Relaxed point defects in Ba2MnNiO6 (P-3m1)

Each is one defect in a periodic cell, named by the atoms that it adds and removes. Nearby atoms may have rearranged, and its site needn't be the most stable one. Unless it was free, the lattice is the bulk crystal's, which may come from another functional.

One O vacancy (Ba16Mn8Ni8O47, net moment 2 μB), relaxed in r2SCAN+U:
79
Lattice="-5.6842 0 9.638 0 0 -19.276 5.6842 -9.8454 0" pbc="T T T"
Ni 2.852 -4.945 -16.881
Ni 0 -0.012 -16.806
O 4.428 -9.088 -15.658
O 2.846 -6.378 -15.672
O 1.595 -4.196 -15.702
O 0 -1.53 -15.518
O 1.583 -5.626 -13.259
Ba 2.83 -8.216 -13.163
Ba 0 -3.226 -13.219
O -1.264 -0.692 -13.201
Ba 0 -6.538 -11.132
O 2.836 -6.384 -10.896
O -1.58 -4.209 -10.878
O 1.58 -4.209 -10.878
Ba -2.82 -1.648 -10.924
O 0 -1.451 -10.866
O 1.254 -9.149 -10.764
O 4.423 -9.114 -10.828
Mn 2.829 -4.947 -9.653
Mn 0 -0.022 -9.626
O -1.58 -5.704 -8.43
O 1.58 -5.704 -8.43
O -2.827 -3.497 -8.435
O -1.26 -0.759 -8.416
O -4.415 -0.59 -8.385
Ba 2.944 -8.208 -8.326
Ba 0 -3.323 -8.307
Ni 2.833 -4.945 -7.243
Ni 0 -0.03 -7.223
O 4.42 -9.129 -6.07
O -1.578 -4.203 -6.057
O 1.578 -4.203 -6.057
Ba -2.833 -1.626 -6.075
O 1.256 -9.088 -6.02
O 2.839 -6.378 -6.034
O 0 -1.458 -6.02
Ba 0 -6.52 -5.828
Mn 0 -9.838 -4.793
Mn -2.842 -4.907 -4.834
O 0 -8.358 -3.568
O -1.573 -5.633 -3.618
O 1.573 -5.633 -3.618
O -2.835 -3.451 -3.612
O -4.42 -0.692 -3.563
O -1.268 -0.683 -3.602
Ba 2.854 -8.216 -3.524
Ba 0 -3.219 -3.487
Ni 0 -9.82 -2.386
Ni -2.84 -4.915 -2.426
Ba 0 -6.56 -1.302
O 2.849 -6.384 -1.258
Ba -2.864 -1.648 -1.286
O 1.262 -9.114 -1.19
O -1.595 -4.208 -1.23
O 1.595 -4.208 -1.23
O 4.43 -9.149 -1.126
O 0 -1.661 -1.025
Mn 2.855 -4.947 -0.015
Mn 0 -0.191 -0.049
O 0 -8.412 1.227
O -1.586 -5.663 1.206
O 1.586 -5.663 1.206
O -2.857 -3.496 1.203
O -4.424 -0.759 1.222
Ba 2.74 -8.208 1.312
Ba 0 -3.318 1.342
O -1.269 -0.59 1.253
O 1.264 -9.129 3.568
Ba 0 -6.581 3.625
O -1.595 -4.197 3.574
Ba -2.851 -1.626 3.564
Mn 0 -9.798 4.83
Mn -2.842 -4.907 4.803
O 0 -8.247 5.887
O -1.583 -5.627 6.017
O -2.849 -3.452 6.026
O -4.416 -0.683 6.036
Ni 0 -9.799 7.232
Ni -2.844 -4.915 7.212
